Relaxed point defects in LiNbSSe (Pnma)

Each is one defect in a periodic cell, named by the atoms that it adds and removes. Nearby atoms may have rearranged, and its site needn't be the most stable one. Unless it was free, the lattice is the bulk crystal's, which may come from another functional.

One interstitial Nb atom (Li24Nb25S24Se24, charge -3), loosely relaxed in r2SCAN+rVV10:
97
Lattice="0 0 11.8892 0 -10.3004 5.9446 13.1293 0 0" pbc="T T T"
Li 0.037 -0.85 1.317
Nb 3.227 -0.871 1.499
Nb 9.878 -0.952 1.575
Li 6.444 -1.236 1.872
S 8.304 -2.629 2.51
Se 11.655 -2.613 2.473
S 4.818 -4.267 3.44
Se 1.543 -4.283 3.484
Se 1.539 -0.856 3.499
S 4.794 -0.86 3.473
Li 6.437 -5.935 4.222
Nb 3.263 -5.986 4.436
Nb 9.927 -5.949 4.447
Li 6.508 -2.596 4.373
Nb 9.909 -2.606 4.445
Nb 3.263 -2.573 4.47
Li 13.037 -6.019 4.626
Li 13.063 -2.572 4.64
Se 8.057 -7.575 5.142
Se 8.159 -4.28 5.408
S 11.372 -7.729 5.49
S 11.469 -4.277 5.469
Se 8.177 -0.879 5.458
S 11.455 -0.877 5.486
S 1.715 -9.435 6.428
S 1.695 -5.991 6.409
Se 4.95 -5.978 6.432
S 1.707 -2.569 6.431
Se 4.969 -9.412 6.493
Se 4.974 -2.572 6.466
Nb 7.46 -9.394 6.588
Li 0.036 -7.714 7.272
Li 0.061 -4.31 7.279
Li 0.066 -0.858 7.262
Nb 9.778 -7.827 7.433
Nb 3.221 -7.698 7.443
Nb 3.241 -4.284 7.428
Nb 9.87 -4.289 7.383
Nb 3.25 -0.848 7.423
Nb 9.878 -0.868 7.452
Li 6.672 -4.284 7.565
Li 6.67 -0.883 7.563
Li 6.42 -7.317 7.803
Se 11.587 -9.434 8.421
S 8.322 -6.019 8.43
Se 11.604 -6.001 8.392
S 8.32 -2.606 8.421
Se 11.601 -2.597 8.382
S 8.403 -9.567 8.64
Se 1.544 -7.722 9.448
S 4.794 -7.716 9.417
Se 1.567 -4.281 9.435
S 4.822 -4.294 9.389
Se 1.554 -0.855 9.428
S 4.813 -0.853 9.392
Li 6.494 -9.456 10.215
Li 6.463 -2.609 10.219
Li 6.514 -5.988 10.308
Nb 3.268 -9.439 10.421
Nb 3.27 -6.003 10.408
Nb 9.905 -6.043 10.405
Nb 3.275 -2.567 10.399
Nb 9.915 -2.63 10.36
Nb 9.937 -9.433 10.47
Li 13.051 -6.003 10.536
Li 13.057 -9.445 10.577
Li 13.042 -2.556 10.571
Se 8.182 -0.999 11.277
Se 8.155 -7.734 11.381
S 11.472 -7.711 11.429
Se 8.183 -4.318 11.357
S 11.45 -4.315 11.396
S 11.397 -0.852 11.409
S 1.706 -9.441 12.373
Se 4.983 -9.431 12.411
S 1.707 -6.005 12.363
Se 4.972 -6.003 12.411
S 1.697 -2.58 12.356
Se 4.958 -2.589 12.395
Li 0.078 -7.719 13.207
Li 0.062 -4.307 13.204
Nb 9.873 -7.757 13.36
Nb 3.239 -7.721 13.373
Nb 3.237 -4.286 13.386
Nb 9.893 -4.288 13.361
Li 6.68 -7.69 13.522
Li 6.676 -4.319 13.513
S 8.285 -9.458 14.337
Se 11.628 -9.444 14.32
S 8.344 -5.98 14.344
Se 11.6 -6.019 14.332
S 4.794 -7.705 15.325
Se 1.54 -7.718 15.375
Li 6.344 -9.415 15.934
Nb 9.87 -9.417 16.228
Nb 3.26 -9.428 16.34
Li 13.007 -9.435 16.524

One interstitial Nb atom (Li24Nb25S24Se24, charge +2, atomic moments summing to 0.8 μB), loosely relaxed in r2SCAN+rVV10:
97
Lattice="0 0 11.8892 0 -10.3004 5.9446 13.1293 0 0" pbc="T T T"
Li 0.094 -0.859 1.313
Nb 3.236 -0.878 1.504
Nb 9.886 -0.89 1.469
Li 6.404 -1.303 1.907
S 8.338 -2.592 2.495
Se 11.576 -2.593 2.464
S 4.807 -4.275 3.442
Se 1.553 -4.288 3.482
Se 1.549 -0.862 3.494
S 4.785 -0.867 3.484
Li 6.409 -5.934 4.248
Nb 3.265 -6.001 4.444
Nb 9.919 -5.945 4.404
Li 6.464 -2.605 4.388
Nb 3.262 -2.577 4.469
Nb 9.897 -2.575 4.462
Li 13.092 -6.008 4.614
Li 13.091 -2.573 4.628
Se 8.206 -7.552 5.323
S 11.426 -7.718 5.443
Se 8.175 -4.273 5.414
Se 8.17 -0.864 5.433
S 11.438 -4.277 5.464
S 11.44 -0.879 5.486
S 1.731 -9.443 6.423
S 1.71 -6.004 6.416
Se 4.949 -5.981 6.433
S 1.71 -2.573 6.429
Se 4.906 -9.447 6.456
Se 4.962 -2.576 6.465
Nb 7.423 -9.439 6.597
Li 0.094 -7.729 7.256
Li 0.098 -4.295 7.255
Li 0.097 -0.854 7.272
Nb 3.239 -7.708 7.446
Nb 9.891 -7.695 7.419
Nb 3.24 -4.287 7.429
Nb 9.869 -4.295 7.419
Nb 3.247 -0.858 7.429
Nb 9.854 -0.864 7.427
Li 6.623 -4.269 7.564
Li 6.622 -0.883 7.553
Li 6.395 -7.281 7.852
Se 11.592 -9.445 8.395
S 8.334 -5.999 8.443
Se 11.58 -5.997 8.409
S 8.325 -2.601 8.408
Se 11.586 -2.58 8.374
S 8.463 -9.445 8.599
Se 1.55 -7.724 9.439
S 4.784 -7.718 9.43
Se 1.552 -4.296 9.426
S 4.807 -4.311 9.385
Se 1.557 -0.863 9.424
S 4.805 -0.876 9.385
Li 6.429 -9.444 10.24
Li 6.41 -2.655 10.19
Li 6.464 -5.983 10.333
Nb 3.262 -9.443 10.415
Nb 3.261 -6.006 10.414
Nb 9.898 -6.011 10.408
Nb 3.265 -2.585 10.389
Nb 9.914 -2.641 10.35
Nb 9.929 -9.446 10.476
Li 13.089 -9.443 10.574
Li 13.092 -6.014 10.574
Li 13.092 -2.576 10.556
Se 8.191 -1.04 11.267
Se 8.171 -7.727 11.38
S 11.438 -7.706 11.43
Se 8.175 -4.318 11.361
S 11.44 -4.306 11.406
S 11.426 -0.87 11.387
S 1.712 -9.442 12.376
Se 4.971 -9.442 12.408
S 1.71 -6.012 12.374
Se 4.962 -6.007 12.41
S 1.709 -2.582 12.36
Se 4.95 -2.602 12.379
Li 0.097 -7.733 13.215
Li 0.098 -4.29 13.202
Nb 3.248 -7.725 13.373
Nb 9.855 -7.724 13.374
Nb 3.24 -4.296 13.374
Nb 9.87 -4.298 13.363
Li 6.622 -7.702 13.498
Li 6.622 -4.319 13.51
Se 11.559 -9.444 14.34
Se 11.59 -6.009 14.319
S 8.305 -9.443 14.379
S 8.324 -5.99 14.355
S 4.807 -7.707 15.33
Se 1.556 -7.722 15.368
Li 6.313 -9.443 15.894
Nb 3.261 -9.439 16.321
Nb 9.879 -9.446 16.326
Li 13.085 -9.443 16.51

One interstitial Nb atom (Li24Nb25S24Se24, charge -2, atomic moments summing to 0.8 μB), loosely relaxed in r2SCAN+rVV10:
97
Lattice="0 0 11.8892 0 -10.3004 5.9446 13.1293 0 0" pbc="T T T"
Li 0.043 -0.853 1.316
Nb 3.227 -0.868 1.498
Nb 9.9 -0.946 1.546
Li 6.438 -1.241 1.865
S 8.321 -2.619 2.506
Se 11.644 -2.615 2.471
S 4.809 -4.268 3.439
Se 1.55 -4.283 3.482
Se 1.543 -0.855 3.499
S 4.792 -0.86 3.47
Li 6.427 -5.93 4.221
Nb 3.26 -5.993 4.444
Nb 9.932 -5.953 4.437
Li 6.508 -2.595 4.371
Nb 3.264 -2.569 4.468
Nb 9.914 -2.592 4.451
Li 13.044 -6.015 4.624
Li 13.067 -2.573 4.64
Se 8.04 -7.551 5.167
Se 8.17 -4.276 5.41
S 11.378 -7.728 5.484
S 11.461 -4.278 5.473
Se 8.181 -0.877 5.452
S 11.455 -0.879 5.49
S 1.714 -9.436 6.427
S 1.693 -5.987 6.411
Se 4.94 -5.974 6.435
S 1.71 -2.565 6.43
Se 4.96 -9.411 6.486
Se 4.97 -2.571 6.466
Nb 7.452 -9.4 6.582
Li 0.043 -7.716 7.27
Li 0.062 -4.306 7.278
Li 0.068 -0.854 7.271
Nb 9.796 -7.816 7.431
Nb 3.218 -7.695 7.439
Nb 3.238 -4.28 7.43
Nb 9.871 -4.296 7.399
Nb 9.874 -0.88 7.443
Nb 3.251 -0.848 7.429
Li 6.67 -4.283 7.565
Li 6.668 -0.881 7.567
Li 6.411 -7.313 7.796
Se 11.59 -9.44 8.422
S 8.323 -6.025 8.431
Se 11.603 -6.004 8.391
S 8.321 -2.607 8.422
Se 11.599 -2.596 8.383
S 8.419 -9.561 8.625
Se 1.546 -7.719 9.449
S 4.788 -7.711 9.414
Se 1.564 -4.284 9.433
S 4.819 -4.296 9.387
Se 1.555 -0.855 9.428
S 4.81 -0.853 9.394
Li 6.486 -9.451 10.2
Li 6.456 -2.618 10.214
Li 6.51 -5.991 10.306
Nb 3.268 -9.439 10.413
Nb 3.267 -5.998 10.411
Nb 9.906 -6.041 10.4
Nb 3.274 -2.57 10.396
Nb 9.915 -2.634 10.361
Nb 9.939 -9.44 10.477
Li 13.054 -6.006 10.539
Li 13.064 -9.445 10.579
Li 13.052 -2.563 10.567
Se 8.172 -1.02 11.283
Se 8.162 -7.735 11.38
S 11.465 -7.712 11.432
Se 8.185 -4.323 11.356
S 11.45 -4.318 11.394
S 11.408 -0.861 11.398
S 1.712 -9.441 12.373
Se 4.979 -9.433 12.408
S 1.708 -6.006 12.365
Se 4.97 -6.003 12.411
S 1.701 -2.578 12.355
Se 4.952 -2.587 12.391
Li 0.075 -7.726 13.212
Li 0.067 -4.307 13.2
Nb 3.24 -7.719 13.37
Nb 9.87 -7.74 13.366
Nb 3.237 -4.288 13.375
Nb 9.892 -4.296 13.36
Li 6.679 -7.694 13.523
Li 6.674 -4.315 13.509
Se 11.598 -9.446 14.336
S 8.344 -5.98 14.349
Se 11.6 -6.021 14.329
S 8.301 -9.46 14.359
S 4.791 -7.704 15.323
Se 1.543 -7.716 15.371
Li 6.341 -9.409 15.933
Nb 3.259 -9.427 16.34
Nb 9.864 -9.43 16.293
Li 13.017 -9.435 16.523

One interstitial Se atom (Li24Nb24S24Se25, charge +2), loosely relaxed in r2SCAN+rVV10:
97
Lattice="0 0 11.8892 0 -10.3004 5.9446 13.1293 0 0" pbc="T T T"
Li 0.019 -0.867 1.326
Nb 3.168 -0.953 1.541
Nb 9.868 -0.884 1.455
Li 6.705 -0.926 1.646
Se 11.564 -2.591 2.44
S 8.309 -2.588 2.471
S 4.768 -4.293 3.42
Se 1.512 -4.281 3.474
Se 1.508 -0.856 3.526
S 4.78 -0.888 3.465
Li 6.554 -6.062 4.246
Li 6.498 -2.617 4.3
Nb 3.208 -6.019 4.393
Nb 9.934 -5.988 4.404
Nb 9.873 -2.584 4.432
Nb 3.233 -2.579 4.464
Li 13.04 -6.001 4.617
Li 13.007 -2.568 4.613
Se 8.34 -7.73 5.322
S 11.459 -7.727 5.435
Se 8.165 -4.312 5.399
S 11.432 -4.274 5.442
Se 8.149 -0.884 5.413
S 11.395 -0.86 5.44
Se 4.827 -5.648 6.323
Se 4.815 -9.77 6.355
S 1.715 -9.445 6.434
S 1.71 -6.006 6.427
S 1.646 -2.544 6.418
Se 4.925 -2.523 6.47
Se 5.973 -7.672 6.786
Li 0.018 -0.845 7.242
Li 0.028 -7.728 7.252
Li 0.019 -4.288 7.263
Nb 3.316 -7.72 7.363
Nb 9.885 -7.725 7.402
Nb 9.871 -4.27 7.396
Nb 9.847 -0.857 7.405
Nb 3.198 -0.849 7.432
Nb 3.163 -4.191 7.483
Li 6.712 -4.227 7.6
Li 6.666 -0.846 7.589
S 8.344 -9.501 8.389
Se 11.567 -9.455 8.392
Se 11.573 -5.999 8.391
S 8.356 -5.947 8.396
S 8.314 -2.567 8.418
Se 11.566 -2.563 8.385
Li 7.094 -7.719 8.892
Se 1.611 -7.727 9.387
S 4.778 -4.268 9.401
Se 1.512 -0.871 9.426
S 4.77 -0.861 9.374
S 4.742 -7.731 9.504
Se 1.504 -4.302 9.467
Li 6.497 -2.533 10.246
Li 6.418 -9.655 10.405
Nb 3.246 -9.458 10.442
Nb 9.862 -9.458 10.379
Nb 3.248 -5.998 10.44
Nb 9.87 -5.999 10.38
Li 6.42 -5.798 10.408
Nb 3.236 -2.585 10.405
Nb 9.877 -2.573 10.38
Li 13.017 -9.432 10.556
Li 13.017 -6.026 10.557
Li 13.009 -2.584 10.561
Se 8.106 -7.727 11.334
Se 8.167 -0.845 11.344
S 11.391 -7.731 11.37
Se 8.151 -4.273 11.356
S 11.399 -4.295 11.387
S 11.434 -0.879 11.39
S 1.681 -9.428 12.372
Se 4.932 -9.443 12.441
S 1.678 -6.026 12.368
Se 4.937 -6.011 12.438
S 1.658 -2.607 12.362
Se 4.923 -2.621 12.41
Li 0.022 -7.727 13.171
Li 0.016 -4.305 13.181
Nb 9.844 -7.73 13.333
Nb 9.846 -4.298 13.348
Nb 3.218 -7.724 13.393
Nb 3.201 -4.308 13.369
Li 6.651 -7.731 13.514
Li 6.663 -4.306 13.527
Se 11.577 -9.44 14.29
Se 11.575 -6.014 14.29
S 8.32 -9.442 14.362
S 8.319 -6.014 14.357
Se 1.493 -7.73 15.358
S 4.799 -7.728 15.353
Li 6.539 -9.4 16.16
Nb 9.936 -9.469 16.295
Nb 3.214 -9.438 16.295
Li 13.038 -9.455 16.508

One interstitial Se atom (Li24Nb24S24Se25, charge -2), loosely relaxed in r2SCAN+rVV10:
97
Lattice="0 0 11.8892 0 -10.3004 5.9446 13.1293 0 0" pbc="T T T"
Li 13.122 -1.022 1.424
Nb 3.447 -0.85 1.49
Nb 9.727 -0.845 1.496
Li 6.636 -0.896 1.698
S 8.231 -2.583 2.512
Se 11.476 -2.558 2.465
Se 1.608 -0.843 3.436
Se 1.564 -4.32 3.518
S 4.825 -4.283 3.456
S 4.901 -0.883 3.51
Li 6.474 -5.969 4.273
Li 6.465 -2.589 4.304
Nb 9.726 -5.95 4.443
Nb 3.332 -6.012 4.466
Nb 3.295 -2.587 4.478
Nb 9.795 -2.55 4.473
Li 13.037 -2.564 4.6
Li 13 -6.165 4.673
Se 8.012 -7.685 5.416
S 11.136 -7.643 5.438
Se 8.056 -4.244 5.44
Se 8.046 -0.873 5.45
S 11.343 -4.283 5.463
S 11.337 -0.832 5.469
S 2.242 -9.433 6.442
Se 0.064 -9.13 6.381
Se 5.062 -5.937 6.445
S 1.714 -2.565 6.435
Se 5.244 -9.436 6.479
S 1.817 -6.028 6.45
Se 4.985 -2.564 6.463
Li 0.04 -4.232 7.269
Li 0.066 -0.85 7.274
Nb 9.676 -7.696 7.444
Nb 9.761 -4.262 7.423
Nb 3.283 -0.85 7.42
Nb 9.754 -0.858 7.42
Nb 3.473 -7.707 7.461
Nb 3.288 -4.27 7.452
Li 0.198 -7.205 7.62
Li 6.606 -4.251 7.611
Li 6.609 -0.863 7.587
Li 6.623 -7.668 7.655
Se 11.441 -5.99 8.403
S 8.221 -2.565 8.433
Se 11.493 -2.553 8.408
S 8.179 -9.437 8.472
Se 11.326 -9.409 8.514
S 8.21 -5.953 8.464
Se 1.656 -7.743 9.425
Se 1.567 -4.279 9.448
S 4.847 -4.287 9.404
S 4.901 -0.908 9.363
S 4.913 -7.709 9.482
Se 1.642 -0.834 9.465
Li 6.483 -2.588 10.227
Li 6.482 -9.443 10.265
Li 6.472 -5.967 10.267
Nb 3.338 -9.456 10.417
Nb 3.313 -5.988 10.417
Nb 9.788 -5.991 10.418
Nb 3.327 -2.578 10.416
Nb 9.767 -2.585 10.395
Nb 9.724 -9.431 10.464
Li 13.024 -9.44 10.484
Li 13.025 -6.016 10.573
Li 13.022 -2.516 10.59
Se 8.05 -7.683 11.394
S 11.33 -7.715 11.414
Se 8.076 -4.285 11.388
S 11.347 -4.273 11.414
Se 8.045 -0.867 11.372
S 11.228 -0.892 11.373
S 1.734 -9.437 12.36
Se 4.997 -9.436 12.422
S 1.718 -6.008 12.375
Se 4.976 -5.995 12.423
Se 5.044 -2.632 12.402
S 1.763 -2.527 12.393
Li 0.064 -7.72 13.241
Li 0.056 -4.289 13.232
Nb 3.283 -7.724 13.378
Nb 9.748 -7.681 13.371
Nb 3.264 -4.291 13.4
Nb 9.773 -4.281 13.376
Li 6.604 -7.695 13.534
Li 6.605 -4.292 13.557
S 8.212 -9.424 14.35
Se 11.432 -9.414 14.302
S 8.204 -5.972 14.362
Se 11.495 -5.996 14.368
S 4.906 -7.682 15.314
Se 1.64 -7.787 15.422
Li 12.943 -9.661 16.07
Li 6.521 -9.44 16.133
Nb 9.726 -9.422 16.335
Nb 3.489 -9.449 16.36

One interstitial S atom (Li24Nb24S25Se24, charge -2), loosely relaxed in r2SCAN+rVV10:
97
Lattice="0 0 11.8892 0 -10.3004 5.9446 13.1293 0 0" pbc="T T T"
Li 0.083 -1.17 1.464
Nb 9.747 -0.86 1.494
Nb 3.455 -0.835 1.466
Li 6.651 -0.902 1.69
S 8.25 -2.597 2.51
Se 11.485 -2.58 2.464
S 4.844 -4.294 3.449
Se 1.635 -0.85 3.429
Se 1.584 -4.312 3.499
S 4.908 -0.875 3.497
Li 6.485 -5.994 4.279
Li 6.477 -2.598 4.309
Nb 9.784 -5.98 4.445
Nb 3.335 -6.016 4.46
Nb 3.313 -2.592 4.466
Nb 9.816 -2.57 4.472
Li 13.052 -6.096 4.64
Li 13.056 -2.562 4.602
Se 8.07 -7.703 5.418
S 11.241 -7.663 5.44
Se 8.095 -4.274 5.435
Se 8.072 -0.882 5.447
S 11.368 -4.293 5.466
S 11.357 -0.846 5.465
S 2.191 -9.444 6.424
S 1.786 -6.05 6.434
Se 5.06 -5.955 6.441
S 1.724 -2.574 6.42
S 0.122 -9.442 6.474
Se 5.264 -9.437 6.469
Se 4.991 -2.577 6.462
Li 0.075 -4.278 7.268
Li 0.081 -0.853 7.282
Nb 3.454 -7.741 7.418
Nb 9.741 -7.718 7.439
Li 0.044 -7.423 7.403
Nb 3.283 -4.286 7.441
Nb 9.79 -4.279 7.427
Nb 3.285 -0.853 7.409
Nb 9.78 -0.871 7.422
Li 6.654 -7.681 7.634
Li 6.619 -4.271 7.598
Li 6.617 -0.869 7.581
Se 11.483 -5.996 8.411
S 8.24 -2.582 8.425
Se 11.513 -2.568 8.408
S 8.212 -9.441 8.465
Se 11.365 -9.434 8.504
S 8.245 -5.98 8.455
Se 1.636 -7.738 9.371
S 4.908 -7.712 9.444
Se 1.577 -4.273 9.442
S 4.848 -4.296 9.39
S 4.901 -0.895 9.355
Se 1.638 -0.814 9.46
Li 6.489 -2.591 10.224
Li 6.488 -9.442 10.252
Li 6.481 -5.987 10.252
Nb 3.337 -9.442 10.393
Nb 3.312 -5.997 10.403
Nb 9.813 -6.008 10.418
Nb 3.336 -2.576 10.401
Nb 9.779 -2.603 10.39
Nb 9.754 -9.44 10.454
Li 13.054 -9.439 10.474
Li 13.052 -6.023 10.548
Li 13.044 -2.493 10.582
Se 8.075 -7.7 11.394
S 11.357 -7.732 11.411
Se 8.091 -4.306 11.384
S 11.361 -4.287 11.41
Se 8.067 -0.875 11.364
S 11.24 -0.922 11.376
S 1.741 -9.439 12.343
Se 4.998 -9.441 12.405
S 1.721 -6.01 12.358
Se 4.997 -6.005 12.4
Se 5.057 -2.633 12.389
S 1.789 -2.546 12.381
Li 0.081 -7.729 13.229
Li 0.075 -4.31 13.215
Nb 3.287 -7.72 13.35
Nb 9.781 -7.706 13.371
Nb 3.284 -4.31 13.386
Nb 9.789 -4.3 13.373
Li 6.617 -7.711 13.53
Li 6.62 -4.313 13.55
Se 11.47 -9.441 14.311
S 8.245 -9.439 14.36
S 8.239 -5.998 14.371
Se 11.52 -6.01 14.354
S 4.907 -7.692 15.303
Se 1.637 -7.775 15.407
Li 6.532 -9.44 16.131
Li 12.959 -9.435 16.177
Nb 9.775 -9.44 16.342
Nb 3.479 -9.446 16.383

One interstitial S atom (Li24Nb24S25Se24, charge -4), loosely relaxed in r2SCAN+rVV10:
97
Lattice="0 0 11.8892 0 -10.3004 5.9446 13.1293 0 0" pbc="T T T"
Li 0.016 -0.828 1.326
Nb 3.267 -0.863 1.504
Li 6.731 -0.83 1.606
Nb 9.873 -1.089 1.68
Se 11.708 -2.638 2.532
S 8.216 -2.646 2.554
S 4.82 -4.285 3.438
Se 1.57 -4.3 3.481
Se 1.554 -0.86 3.484
S 4.848 -0.863 3.451
Li 6.428 -5.899 4.208
Li 6.481 -2.577 4.317
Nb 9.875 -5.942 4.368
Nb 3.286 -2.56 4.441
Nb 3.284 -6.014 4.455
Nb 9.894 -2.567 4.469
Li 13.024 -6.006 4.613
Li 13.076 -2.589 4.673
Se 7.965 -7.515 5.208
S 11.405 -7.646 5.435
Se 8.172 -4.265 5.446
S 11.43 -4.282 5.488
Se 8.132 -0.903 5.473
S 11.465 -0.891 5.506
S 1.717 -9.454 6.415
Se 4.988 -9.449 6.445
S 1.723 -6.016 6.419
S 1.714 -2.58 6.408
S 9.408 -9.463 6.468
Se 4.982 -6.009 6.46
Se 4.984 -2.569 6.454
Li 0.078 -4.263 7.249
Li 0.014 -7.768 7.262
Li 0.104 -0.879 7.263
Nb 3.264 -7.734 7.426
Nb 3.256 -4.286 7.417
Nb 3.245 -0.866 7.434
Nb 9.855 -0.851 7.411
Li 6.638 -4.276 7.547
Nb 9.875 -4.312 7.479
Li 6.714 -7.781 7.562
Nb 9.847 -7.502 7.576
Li 6.632 -0.904 7.619
S 8.311 -2.607 8.399
Se 11.597 -2.562 8.4
Se 11.569 -9.43 8.532
S 8.228 -5.928 8.494
Se 11.678 -5.946 8.454
S 8.182 -9.451 8.76
Se 1.574 -7.729 9.429
S 4.831 -7.721 9.392
Se 1.564 -4.301 9.422
S 4.83 -4.314 9.375
Se 1.55 -0.868 9.436
S 4.803 -0.86 9.375
Li 6.405 -2.666 10.128
Li 6.492 -6.011 10.276
Nb 9.865 -2.613 10.347
Nb 3.288 -9.457 10.391
Li 6.432 -9.436 10.355
Nb 3.284 -6.009 10.415
Nb 9.892 -5.986 10.381
Nb 3.289 -2.584 10.379
Nb 9.878 -9.486 10.567
Li 13.034 -9.445 10.593
Li 13.063 -6 10.611
Li 13.024 -2.569 10.569
Se 7.91 -1.042 11.115
Se 8.168 -7.69 11.421
S 11.427 -7.698 11.448
Se 8.163 -4.307 11.383
S 11.43 -4.281 11.421
S 11.41 -0.934 11.398
S 1.712 -9.449 12.355
Se 4.974 -9.445 12.416
S 1.714 -6.008 12.362
Se 4.984 -6.011 12.411
S 1.722 -2.569 12.355
Se 4.989 -2.575 12.394
Li 0.077 -7.716 13.2
Li 0.094 -4.298 13.182
Nb 3.246 -7.725 13.376
Nb 9.861 -7.74 13.406
Nb 3.259 -4.288 13.366
Nb 9.874 -4.242 13.412
Li 6.641 -7.687 13.544
Li 6.635 -4.292 13.497
S 8.201 -9.451 14.264
Se 11.652 -9.451 14.302
S 8.318 -5.964 14.326
Se 11.601 -6 14.311
S 4.814 -7.724 15.318
Se 1.548 -7.728 15.376
Nb 9.799 -9.467 16.091
Li 6.506 -9.427 16.139
Nb 3.276 -9.442 16.324
Li 12.959 -9.448 16.548

Li in place of one Nb atom (Li25Nb23S24Se24, charge -1, atomic moments summing to 0.8 μB), relaxed in r2SCAN+rVV10:
96
Lattice="0 0 11.8892 0 -10.3004 5.9446 13.1293 0 0" pbc="T T T"
Li 0.108 -0.888 1.396
Nb 3.279 -0.936 1.451
Nb 9.833 -0.862 1.491
Li 6.612 -0.892 1.686
Se 11.545 -2.589 2.448
S 8.302 -2.589 2.487
S 4.848 -4.329 3.423
S 4.856 -0.921 3.416
Se 1.565 -4.319 3.463
Se 1.615 -0.869 3.469
Li 6.507 -6.012 4.286
Li 6.473 -2.558 4.252
Nb 3.301 -2.635 4.413
Nb 3.295 -6.008 4.454
Nb 9.861 -6.014 4.455
Nb 9.864 -2.575 4.453
Li 13.047 -6.006 4.621
Li 13.1 -2.527 4.558
Se 8.141 -7.727 5.437
Se 8.143 -4.289 5.419
Se 8.145 -0.856 5.423
S 11.399 -7.726 5.476
S 11.4 -4.29 5.46
S 11.404 -0.858 5.462
S 1.724 -5.978 6.406
Se 5 -5.975 6.432
S 1.744 -2.554 6.405
Se 4.976 -2.548 6.444
S 1.753 -9.444 6.455
Se 4.979 -9.444 6.49
Li 0.105 -7.698 7.34
Li 0.075 -4.266 7.253
Li 0.104 -0.803 7.269
Nb 3.278 -7.659 7.401
Nb 9.832 -7.729 7.435
Nb 3.272 -4.27 7.417
Nb 9.832 -4.285 7.422
Nb 9.835 -0.857 7.426
Nb 3.263 -0.85 7.497
Li 6.61 -7.694 7.633
Li 6.633 -4.27 7.572
Li 6.605 -0.787 7.579
S 8.295 -9.445 8.445
Se 11.553 -9.445 8.403
S 8.301 -6.001 8.431
Se 11.543 -6 8.39
S 8.294 -2.568 8.434
Se 11.552 -2.57 8.397
Se 1.605 -7.703 9.409
S 4.86 -7.658 9.361
Se 1.568 -4.267 9.409
S 4.847 -4.26 9.373
S 4.84 -0.858 9.427
Se 1.566 -0.856 9.47
Li 6.476 -6.031 10.196
Li 6.508 -2.572 10.233
Li 6.34 -9.441 10.253
Li 3.322 -9.45 10.4
Nb 9.865 -9.448 10.4
Nb 3.302 -5.952 10.363
Nb 9.864 -6.02 10.396
Nb 3.296 -2.577 10.402
Nb 9.86 -2.579 10.401
Li 0.047 -9.439 10.548
Li 13.094 -6.056 10.498
Li 13.047 -2.576 10.568
Se 8.146 -7.738 11.367
S 11.404 -7.735 11.405
Se 8.144 -4.306 11.363
S 11.4 -4.304 11.401
Se 8.141 -0.864 11.38
S 11.399 -0.864 11.419
S 1.743 -6.033 12.349
S 1.73 -9.44 12.42
Se 4.971 -9.443 12.435
Se 4.974 -6.04 12.386
S 1.716 -2.613 12.35
Se 5.009 -2.617 12.378
Li 0.102 -7.786 13.216
Li 0.072 -4.324 13.196
Nb 3.263 -7.73 13.447
Nb 9.836 -7.736 13.368
Nb 3.271 -4.313 13.359
Nb 9.834 -4.306 13.366
Li 6.609 -7.802 13.523
Li 6.636 -4.326 13.516
Se 11.553 -6.022 14.341
S 8.305 -9.446 14.392
Se 11.547 -9.446 14.358
S 8.297 -6.024 14.376
Se 1.56 -7.731 15.417
S 4.845 -7.727 15.373
Li 6.489 -9.445 16.208
Nb 3.297 -9.439 16.371
Nb 9.862 -9.446 16.358
Li 13.061 -9.445 16.547
